Relaxed structures: P21/c HfO2(11-1) on Pa-3 RuTe2(100)

2 cells of HfO2(11-1) on 2 of RuTe2(100), with [101] along [010]; the film is strained by −1.1% and −4.5% in the plane and +2.3% along its normal. The learned potential PET-MAD placed the film on the substrate, for up to three pairs of terminations. DFT then relaxed up to 6 Å on each side of the interface, with the rest of the substrate held and the rest of the film rigid, and the same atoms of each slab alone.

The interface (48 Hf, 96 O, 28 Ru and 56 Te atoms), relaxed in r2SCAN+rVV10:
228
Lattice="6.4169 0 0 0 12.8339 0 0 0 56" pbc="T T F"
Te 5.562 2.361 7.366
Te 4.054 5.566 7.365
Te 5.562 8.778 7.366
Te 4.054 11.983 7.365
Ru 6.342 0.066 8.335
Ru 3.275 3.271 8.335
Ru 6.342 6.483 8.335
Ru 3.275 9.688 8.335
Te 2.391 0.839 8.917
Te 0.813 4.051 8.912
Te 2.391 7.256 8.917
Te 0.813 10.468 8.912
Te 5.585 0.839 10.604
Te 4.038 4.048 10.602
Te 5.585 7.256 10.604
Te 4.038 10.465 10.602
Ru 6.411 3.206 11.39
Ru 3.214 6.415 11.39
Ru 6.411 9.623 11.39
Ru 3.214 12.832 11.39
Te 2.395 2.395 12.204
Te 0.814 5.603 12.204
Te 2.395 8.812 12.204
Te 0.814 12.02 12.204
Te 5.603 2.395 13.785
Te 4.022 5.603 13.785
Te 5.603 8.812 13.785
Te 4.022 12.02 13.785
Ru 0 0 14.599
Ru 3.208 3.208 14.599
Ru 0 6.417 14.599
Ru 3.208 9.625 14.599
Te 2.395 0.814 15.413
Te 0.814 4.022 15.413
Te 2.395 7.231 15.413
Te 0.814 10.439 15.413
Te 5.603 0.814 16.993
Te 4.022 4.022 16.993
Te 5.603 7.231 16.993
Te 4.022 10.439 16.993
Ru 3.208 0 17.807
Ru 0 3.208 17.807
Ru 3.208 6.417 17.807
Ru 0 9.625 17.807
Te 2.395 2.395 18.621
Te 0.814 5.603 18.621
Te 2.395 8.812 18.621
Te 0.814 12.02 18.621
Te 5.603 2.395 20.202
Te 4.022 5.603 20.202
Te 5.603 8.812 20.202
Te 4.022 12.02 20.202
Ru 0 0 21.016
Ru 3.208 3.208 21.016
Ru 0 6.417 21.016
Ru 3.208 9.625 21.016
Te 2.395 0.814 21.83
Te 0.814 4.022 21.83
Te 2.395 7.231 21.83
Te 0.814 10.439 21.83
Te 5.601 0.828 23.4
Te 4.046 4.038 23.389
Te 5.617 7.25 23.408
Te 4.035 10.436 23.412
Ru 0.019 3.217 24.222
Ru 3.233 6.435 24.228
Ru 0.014 9.635 24.248
Ru 3.22 12.83 24.222
Te 2.422 2.391 24.986
Te 0.859 5.594 24.985
Te 0.836 12.018 24.985
Te 2.425 8.823 25.077
Te 4.1 5.608 26.617
Te 5.654 2.399 26.689
Te 5.613 8.795 26.714
Te 4.067 11.994 26.652
Ru 3.229 3.187 27.244
Ru 0.1 6.402 27.262
Ru 0.08 12.826 27.256
Ru 3.193 9.581 27.416
Te 1.049 4.185 28.022
Te 2.417 0.891 28.135
Te 0.868 10.544 28.102
Te 2.446 7.234 28.246
O 3.255 9.814 30.055
O 0.075 3.334 30.199
O 2.858 2.656 30.633
O 6.01 8.931 30.556
O 4.746 5.646 30.671
O 1.501 12.097 30.797
O 4.958 1.399 30.98
Hf 1.447 9.926 31.007
Hf 4.726 3.511 31.07
O 1.714 7.885 31.223
Hf 3.019 0.655 31.279
O 1.123 5.48 31.373
Hf 6.228 7.06 31.378
O 4.322 11.902 31.356
Hf 2.989 6.354 31.566
Hf 4.49 9.876 31.619
Hf 1.342 3.473 31.749
Hf 6.178 12.775 31.659
O 1.164 1.384 32.146
O 4.358 7.769 32.14
O 3.206 4.428 32.4
O 6.36 10.771 32.352
O 5.83 3.526 32.729
O 2.646 10.013 32.658
O 3.322 0.98 33.316
O 0.076 7.357 33.357
O 5.925 0.209 33.707
O 2.709 6.637 33.704
O 1.558 3.238 33.971
O 4.756 9.633 33.965
Hf 1.415 1.105 34.268
Hf 4.593 7.527 34.278
O 1.643 11.918 34.345
O 4.864 5.501 34.379
Hf 6.181 11.03 34.541
Hf 2.985 4.641 34.552
Hf 6.089 3.94 34.734
Hf 2.886 10.357 34.681
O 4.2 3.076 34.941
O 1 9.488 34.893
Hf 4.481 1.071 35.006
Hf 1.274 7.482 35.013
O 1.096 5.361 35.31
O 4.301 11.777 35.295
O 6.365 1.948 35.543
O 3.146 8.379 35.554
O 2.595 1.127 35.916
O 5.803 7.544 35.916
O 3.223 5.078 36.571
O 0.014 11.495 36.571
O 5.86 4.241 36.936
O 2.652 10.658 36.936
O 4.716 0.855 37.178
O 1.507 7.272 37.178
Hf 1.323 5.143 37.48
Hf 4.531 11.56 37.48
O 1.593 3.126 37.565
O 4.802 9.543 37.565
Hf 6.126 2.281 37.772
Hf 2.918 8.698 37.772
Hf 2.819 1.561 37.924
Hf 6.027 7.978 37.924
O 0.934 0.716 38.134
O 4.142 7.133 38.134
Hf 4.414 5.117 38.216
Hf 1.206 11.534 38.216
O 4.229 2.988 38.518
O 1.02 9.405 38.518
O 6.293 6.016 38.759
O 3.084 12.433 38.759
O 2.514 5.18 39.127
O 5.722 11.597 39.127
O 6.35 2.714 39.782
O 3.142 9.131 39.782
O 2.571 1.877 40.147
O 5.779 8.294 40.147
O 4.635 4.908 40.389
O 1.426 11.325 40.389
Hf 4.45 2.779 40.691
Hf 1.242 9.196 40.691
O 4.721 0.762 40.777
O 1.512 7.179 40.777
Hf 6.045 6.334 40.983
Hf 2.837 12.751 40.983
Hf 2.738 5.614 41.135
Hf 5.946 12.03 41.135
O 0.853 4.769 41.345
O 4.061 11.186 41.345
Hf 1.125 2.753 41.427
Hf 4.333 9.17 41.427
O 0.939 0.624 41.729
O 4.148 7.041 41.729
O 3.003 3.652 41.971
O 6.211 10.069 41.971
O 5.641 2.815 42.339
O 2.432 9.232 42.339
O 3.06 0.35 42.993
O 6.269 6.767 42.993
O 2.49 5.93 43.359
O 5.698 12.346 43.359
O 1.351 2.531 43.606
O 4.559 8.948 43.606
Hf 1.168 0.405 43.892
Hf 4.377 6.822 43.892
O 4.657 4.814 43.965
O 1.449 11.231 43.965
Hf 2.771 3.956 44.206
Hf 5.98 10.373 44.206
Hf 5.884 3.267 44.371
Hf 2.676 9.684 44.371
Hf 4.249 0.358 44.635
O 3.998 2.391 44.576
Hf 1.04 6.774 44.635
O 0.789 8.808 44.576
O 0.898 4.659 44.953
O 4.107 11.076 44.953
O 6.146 1.259 45.191
O 2.937 7.676 45.191
O 2.34 0.473 45.587
O 5.549 6.889 45.587
O 3.054 4.425 46.208
O 6.262 10.842 46.208
O 5.672 3.515 46.542
O 2.464 9.932 46.542
O 4.501 0.117 46.761
O 1.292 6.534 46.761
Hf 1.142 4.448 47.249
Hf 4.35 10.865 47.249
Hf 5.885 1.554 47.266
Hf 2.677 7.971 47.266
O 1.362 2.421 47.412
O 4.571 8.838 47.412
Hf 2.644 0.838 47.57
Hf 5.853 7.255 47.57
Hf 4.147 4.411 47.879
Hf 0.938 10.828 47.879
O 0.708 0.119 47.971
O 3.916 6.536 47.971
O 4.18 2.209 48.248
O 0.972 8.626 48.248
O 6.026 5.33 48.35
O 2.818 11.747 48.35
O 2.407 4.468 48.758
O 5.616 10.884 48.758

The strained slab of P21/c HfO2(11-1) alone (48 Hf and 96 O atoms), relaxed in r2SCAN+rVV10:
144
Lattice="6.4169 0 0 0 12.8339 0 0 0 32" pbc="T T F"
O 0.15 3.465 6.712
O 3.359 9.881 6.711
O 2.947 2.589 7.109
O 6.155 9.006 7.109
O 4.798 5.701 7.226
O 1.589 12.118 7.226
O 5.059 1.382 7.497
O 1.851 7.799 7.497
Hf 4.822 3.509 7.591
Hf 1.614 9.926 7.591
Hf 3.127 0.662 7.891
Hf 6.336 7.079 7.891
O 1.196 5.5 8.074
O 4.404 11.917 8.073
Hf 1.412 3.466 8.207
Hf 3.088 6.367 8.198
Hf 4.62 9.883 8.207
Hf 6.296 12.784 8.198
O 1.272 1.378 8.699
O 4.48 7.795 8.7
O 3.305 4.396 8.924
O 0.096 10.813 8.924
O 5.922 3.472 9.261
O 2.713 9.89 9.261
O 3.431 1.039 9.873
O 0.222 7.456 9.874
O 6.042 0.244 10.266
O 2.833 6.661 10.266
O 1.661 3.257 10.518
O 4.869 9.674 10.518
Hf 1.518 1.144 10.828
Hf 4.726 7.561 10.829
O 4.984 5.528 10.872
O 1.776 11.945 10.872
Hf 3.092 4.646 11.087
Hf 6.301 11.063 11.087
Hf 6.204 3.967 11.255
Hf 2.996 10.384 11.255
O 4.317 3.108 11.505
O 1.109 9.525 11.505
Hf 4.601 1.101 11.561
Hf 1.393 7.518 11.561
O 1.21 5.391 11.848
O 4.418 11.808 11.848
O 0.061 1.98 12.102
O 3.269 8.397 12.102
O 2.712 1.152 12.464
O 5.921 7.569 12.464
O 3.34 5.103 13.118
O 0.132 11.52 13.118
O 5.978 4.266 13.484
O 2.77 10.683 13.484
O 4.834 0.881 13.725
O 1.625 7.298 13.725
Hf 1.441 5.169 14.027
Hf 4.649 11.586 14.027
O 1.711 3.152 14.113
O 4.92 9.569 14.113
Hf 6.244 2.307 14.32
Hf 3.036 8.724 14.32
Hf 2.937 1.586 14.472
Hf 6.145 8.003 14.472
O 1.052 0.742 14.682
O 4.26 7.159 14.682
Hf 4.532 5.143 14.764
Hf 1.324 11.56 14.764
O 4.347 3.014 15.066
O 1.138 9.431 15.066
O 6.41 6.042 15.307
O 3.202 12.459 15.307
O 2.631 5.205 15.675
O 5.84 11.622 15.675
O 0.051 2.739 16.33
O 3.259 9.156 16.33
O 2.689 1.902 16.695
O 5.897 8.319 16.695
O 4.753 4.934 16.937
O 1.544 11.351 16.937
Hf 4.568 2.805 17.239
Hf 1.36 9.222 17.239
O 4.839 0.788 17.325
O 1.63 7.204 17.325
Hf 6.163 6.36 17.531
Hf 2.955 12.776 17.531
Hf 2.856 5.639 17.683
Hf 6.064 12.056 17.683
O 0.971 4.795 17.893
O 4.179 11.212 17.893
Hf 1.243 2.779 17.975
Hf 4.451 9.196 17.975
O 1.057 0.65 18.277
O 4.266 7.067 18.277
O 3.121 3.678 18.519
O 6.329 10.095 18.519
O 5.759 2.841 18.887
O 2.55 9.258 18.887
O 3.178 0.375 19.541
O 6.387 6.792 19.541
O 2.608 5.955 19.907
O 5.816 12.372 19.907
O 1.469 2.557 20.154
O 4.677 8.973 20.154
Hf 1.286 0.43 20.44
Hf 4.494 6.847 20.44
O 4.775 4.84 20.513
O 1.566 11.257 20.513
Hf 2.889 3.981 20.754
Hf 6.098 10.398 20.754
Hf 6.002 3.292 20.919
Hf 2.794 9.709 20.919
O 4.116 2.416 21.123
O 0.907 8.833 21.123
Hf 4.367 0.383 21.183
Hf 1.158 6.8 21.183
O 1.016 4.685 21.501
O 4.225 11.101 21.501
O 6.263 1.285 21.739
O 3.055 7.702 21.739
O 2.458 0.498 22.135
O 5.667 6.915 22.135
O 3.172 4.451 22.756
O 6.38 10.868 22.756
O 5.79 3.541 23.09
O 2.581 9.958 23.09
O 4.619 0.143 23.309
O 1.41 6.56 23.309
Hf 6.003 1.58 23.814
Hf 1.26 4.473 23.797
Hf 2.795 7.997 23.814
Hf 4.468 10.89 23.797
O 1.48 2.446 23.96
O 4.689 8.863 23.96
Hf 2.762 0.863 24.118
Hf 5.971 7.28 24.118
Hf 4.265 4.437 24.427
Hf 1.056 10.854 24.427
O 0.826 0.145 24.519
O 4.034 6.562 24.519
O 4.298 2.235 24.796
O 1.09 8.652 24.796
O 6.144 5.356 24.898
O 2.936 11.772 24.898
O 2.525 4.493 25.306
O 5.733 10.91 25.306
